Relaxed structures from a DFT study of the etch step (*Si)2(*SiH)SiF + HF(g) + NH3(g) → (*Si)2SiF2 + *SiH2 + NH3(g) (HF breaking the Si-Si dimer bond, with NH3 as the proton's relay) on Si(100)-(2×1), with one H on each dimer atom

They can include metastable forms and reference structures, such as a clean host or a free molecule. Learned potentials proposed many of the starting structures, and made any amorphous part.

A slab (F2H27NSi56), relaxed in r2SCAN+rVV10 with the first 32 atoms held:
86
Lattice="10.8715 0 0 0 10.8715 0 0 0 27.5" pbc="T T F"
H 0.806 0.806 6.005
H 6.239 0.804 6
H 1.912 1.912 6.005
H 7.35 1.914 6
H 3.524 3.524 6.005
H 8.957 3.522 6
H 4.63 4.63 6.005
H 10.068 4.632 6
H 0.804 6.239 6
H 6.242 6.242 6.005
H 7.348 7.348 6.005
H 1.914 7.35 6
H 3.522 8.957 6
H 8.959 8.959 6.005
H 4.632 10.068 6
H 10.066 10.066 6.005
Si 0 0 6.928
Si 5.436 0 6.928
Si 2.718 2.718 6.928
Si 8.154 2.718 6.928
Si 0 5.436 6.928
Si 5.436 5.436 6.928
Si 2.718 8.154 6.928
Si 8.154 8.154 6.928
Si 4.077 1.359 8.287
Si 9.513 1.359 8.287
Si 1.359 4.077 8.287
Si 6.795 4.077 8.287
Si 4.077 6.795 8.287
Si 9.513 6.795 8.287
Si 1.359 9.513 8.287
Si 6.795 9.513 8.287
Si 8.128 0.023 9.643
Si 5.457 2.693 9.644
Si 10.852 2.741 9.645
Si 8.178 5.413 9.642
Si 2.695 5.456 9.644
Si 0.024 8.127 9.641
Si 5.411 8.18 9.643
Si 2.74 10.855 9.645
Si 1.364 1.367 10.928
Si 4.073 4.071 10.922
Si 6.795 6.796 10.912
Si 9.512 9.511 10.91
Si 6.79 1.357 11.085
Si 9.514 4.076 11.082
Si 1.359 6.79 11.082
Si 4.077 9.521 11.082
Si 5.443 5.427 12.223
Si 8.153 8.155 12.228
Si 0.001 10.866 12.223
Si 2.726 2.719 12.263
Si 5.429 0.005 12.497
Si 8.154 2.715 12.476
Si 0.002 5.43 12.488
Si 2.716 8.159 12.47
Si 9.59 1.278 13.707
Si 6.717 4.142 13.718
Si 4.158 6.727 13.697
Si 9.437 6.871 13.718
Si 6.871 9.434 13.724
Si 1.288 9.593 13.716
Si 4.002 1.435 13.766
Si 1.425 3.999 13.758
Si 3.248 4.94 14.924
Si 7.646 5.936 14.929
Si 5.944 7.64 14.934
Si 10.37 8.66 14.93
Si 8.666 10.363 14.933
Si 2.204 0.491 14.971
Si 0.497 2.185 14.951
Si 4.947 3.228 14.975
H 2.559 0.053 16.348
H 0.032 2.543 16.322
H 8.026 5.561 16.327
H 5.56 8.01 16.329
H 10.746 8.281 16.327
H 8.297 10.746 16.33
H 5.376 2.888 16.358
F 2.848 5.501 16.398
F 2.725 2.711 17.05
H 2.129 3.276 17.632
H 1.487 5.126 18.07
H 0.264 4.046 18.238
N 1.247 4.206 18.421
H 1.385 4.2 19.423

A slab (F2H27NSi56), relaxed in r2SCAN+rVV10 with the first 32 atoms held:
86
Lattice="10.8715 0 0 0 10.8715 0 0 0 27.5" pbc="T T F"
H 0.806 0.806 6.005
H 6.239 0.804 6
H 1.912 1.912 6.005
H 7.35 1.914 6
H 3.524 3.524 6.005
H 8.957 3.522 6
H 4.63 4.63 6.005
H 10.068 4.632 6
H 0.804 6.239 6
H 6.242 6.242 6.005
H 7.348 7.348 6.005
H 1.914 7.35 6
H 3.522 8.957 6
H 8.959 8.959 6.005
H 4.632 10.068 6
H 10.066 10.066 6.005
Si 0 0 6.928
Si 5.436 0 6.928
Si 2.718 2.718 6.928
Si 8.154 2.718 6.928
Si 0 5.436 6.928
Si 5.436 5.436 6.928
Si 2.718 8.154 6.928
Si 8.154 8.154 6.928
Si 4.077 1.359 8.287
Si 9.513 1.359 8.287
Si 1.359 4.077 8.287
Si 6.795 4.077 8.287
Si 4.077 6.795 8.287
Si 9.513 6.795 8.287
Si 1.359 9.513 8.287
Si 6.795 9.513 8.287
Si 8.13 0.026 9.643
Si 5.461 2.696 9.644
Si 10.845 2.743 9.643
Si 8.17 5.414 9.645
Si 2.698 5.458 9.644
Si 0.026 8.13 9.642
Si 5.413 8.173 9.645
Si 2.742 10.847 9.642
Si 1.359 1.359 10.911
Si 4.083 4.08 10.921
Si 6.787 6.79 10.928
Si 9.513 9.513 10.911
Si 6.797 1.363 11.086
Si 9.504 4.077 11.082
Si 1.363 6.795 11.082
Si 4.078 9.511 11.082
Si 0 0 12.227
Si 2.726 2.711 12.223
Si 8.157 8.154 12.226
Si 5.436 5.427 12.262
Si 8.148 2.724 12.496
Si 10.865 5.438 12.47
Si 2.724 8.151 12.487
Si 5.439 10.87 12.477
Si 9.592 1.283 13.721
Si 4.011 1.436 13.717
Si 1.426 3.996 13.697
Si 9.431 6.865 13.716
Si 6.873 9.435 13.714
Si 1.284 9.588 13.717
Si 6.72 4.151 13.767
Si 4.156 6.728 13.755
Si 2.217 0.507 14.929
Si 0.514 2.209 14.933
Si 3.215 4.905 14.921
Si 10.365 8.655 14.929
Si 8.665 10.361 14.932
Si 4.926 3.205 14.973
Si 7.662 5.949 14.973
Si 5.965 7.655 14.958
H 2.591 0.13 16.327
H 0.143 2.594 16.328
H 8.105 5.595 16.348
H 5.595 8.108 16.33
H 10.744 8.28 16.327
H 8.294 10.739 16.329
H 5.264 2.773 16.357
F 2.662 5.31 16.397
F 5.458 5.407 17.042
H 4.879 5.973 17.638
H 3.135 6.951 17.859
N 3.933 6.802 18.466
H 4.279 7.702 18.772
H 3.604 6.296 19.279

A slab (F2H27NSi56), relaxed in r2SCAN+rVV10 with the first 32 atoms held:
86
Lattice="10.8715 0 0 0 10.8715 0 0 0 27.5" pbc="T T F"
H 0.806 0.806 6.005
H 6.239 0.804 6
H 1.912 1.912 6.005
H 7.35 1.914 6
H 3.524 3.524 6.005
H 8.957 3.522 6
H 4.63 4.63 6.005
H 10.068 4.632 6
H 0.804 6.239 6
H 6.242 6.242 6.005
H 7.348 7.348 6.005
H 1.914 7.35 6
H 3.522 8.957 6
H 8.959 8.959 6.005
H 4.632 10.068 6
H 10.066 10.066 6.005
Si 0 0 6.928
Si 5.436 0 6.928
Si 2.718 2.718 6.928
Si 8.154 2.718 6.928
Si 0 5.436 6.928
Si 5.436 5.436 6.928
Si 2.718 8.154 6.928
Si 8.154 8.154 6.928
Si 4.077 1.359 8.287
Si 9.513 1.359 8.287
Si 1.359 4.077 8.287
Si 6.795 4.077 8.287
Si 4.077 6.795 8.287
Si 9.513 6.795 8.287
Si 1.359 9.513 8.287
Si 6.795 9.513 8.287
Si 8.127 0.024 9.641
Si 5.457 2.694 9.645
Si 10.854 2.741 9.645
Si 8.178 5.412 9.643
Si 2.695 5.454 9.644
Si 0.024 8.127 9.642
Si 5.411 8.181 9.642
Si 2.74 10.854 9.645
Si 1.366 1.368 10.929
Si 4.073 4.071 10.923
Si 6.793 6.797 10.912
Si 9.51 9.512 10.908
Si 6.792 1.358 11.085
Si 9.518 4.077 11.082
Si 1.358 6.787 11.083
Si 4.076 9.518 11.082
Si 10.865 0.001 12.221
Si 5.436 5.435 12.224
Si 8.157 8.151 12.226
Si 2.728 2.718 12.267
Si 5.432 0.002 12.492
Si 8.16 2.716 12.476
Si 0.005 5.427 12.493
Si 2.716 8.153 12.47
Si 9.594 1.285 13.72
Si 6.722 4.151 13.705
Si 4.149 6.722 13.712
Si 9.437 6.87 13.722
Si 6.873 9.432 13.716
Si 1.279 9.588 13.7
Si 4.009 1.428 13.768
Si 1.43 3.995 13.762
Si 2.193 0.486 14.948
Si 7.646 5.937 14.932
Si 5.945 7.642 14.93
Si 10.369 8.661 14.933
Si 8.663 10.362 14.93
Si 0.499 2.193 14.971
Si 4.956 3.235 14.956
Si 3.241 4.934 14.951
H 2.529 0 16.316
H 5.432 2.913 16.331
H 8.019 5.56 16.329
H 5.568 8.023 16.326
H 10.751 8.291 16.329
H 8.283 10.737 16.328
H 0.079 2.557 16.352
F 2.853 5.443 16.428
F 2.846 2.588 17.111
H 3.464 1.948 17.553
H 5.36 1.029 17.768
H 4.133 10.858 18.047
N 4.446 0.939 18.198
H 4.562 1.074 19.195

A slab (F2H27NSi56), relaxed in r2SCAN+rVV10 with the first 32 atoms held:
86
Lattice="10.8715 0 0 0 10.8715 0 0 0 27.5" pbc="T T F"
H 0.806 0.806 6.005
H 6.239 0.804 6
H 1.912 1.912 6.005
H 7.35 1.914 6
H 3.524 3.524 6.005
H 8.957 3.522 6
H 4.63 4.63 6.005
H 10.068 4.632 6
H 0.804 6.239 6
H 6.242 6.242 6.005
H 7.348 7.348 6.005
H 1.914 7.35 6
H 3.522 8.957 6
H 8.959 8.959 6.005
H 4.632 10.068 6
H 10.066 10.066 6.005
Si 0 0 6.928
Si 5.436 0 6.928
Si 2.718 2.718 6.928
Si 8.154 2.718 6.928
Si 0 5.436 6.928
Si 5.436 5.436 6.928
Si 2.718 8.154 6.928
Si 8.154 8.154 6.928
Si 4.077 1.359 8.287
Si 9.513 1.359 8.287
Si 1.359 4.077 8.287
Si 6.795 4.077 8.287
Si 4.077 6.795 8.287
Si 9.513 6.795 8.287
Si 1.359 9.513 8.287
Si 6.795 9.513 8.287
Si 8.128 0.023 9.643
Si 5.458 2.692 9.644
Si 10.852 2.741 9.644
Si 8.178 5.412 9.642
Si 2.695 5.456 9.644
Si 0.023 8.128 9.643
Si 5.411 8.18 9.642
Si 2.74 10.855 9.645
Si 1.363 1.367 10.928
Si 4.072 4.07 10.92
Si 6.795 6.797 10.911
Si 9.512 9.512 10.913
Si 6.792 1.357 11.086
Si 9.515 4.076 11.082
Si 1.358 6.789 11.083
Si 4.077 9.52 11.081
Si 5.44 5.43 12.219
Si 8.154 8.152 12.23
Si -0.001 10.87 12.227
Si 2.725 2.719 12.262
Si 5.431 0.003 12.494
Si 8.16 2.713 12.477
Si 0.002 5.429 12.49
Si 2.713 8.161 12.47
Si 9.597 1.282 13.72
Si 6.721 4.146 13.708
Si 4.154 6.727 13.695
Si 9.438 6.87 13.723
Si 6.873 9.435 13.723
Si 1.286 9.595 13.715
Si 3.999 1.426 13.762
Si 1.421 3.992 13.758
Si 3.241 4.938 14.917
Si 7.644 5.936 14.929
Si 5.942 7.639 14.93
Si 10.371 8.661 14.934
Si 8.666 10.363 14.935
Si 2.204 0.489 14.974
Si 0.5 2.191 14.975
Si 4.948 3.227 14.951
H 2.567 0.035 16.343
H 0.058 2.564 16.347
H 5.391 2.894 16.336
H 8.008 5.556 16.329
H 5.557 8.006 16.326
H 10.751 8.283 16.33
H 8.291 10.739 16.332
F 2.867 5.476 16.406
F 2.742 2.639 17.071
H 3.205 3.198 17.762
H 3.581 5.049 18.458
H 4.909 4.103 18.593
N 3.905 4.127 18.727
H 3.715 3.987 19.711
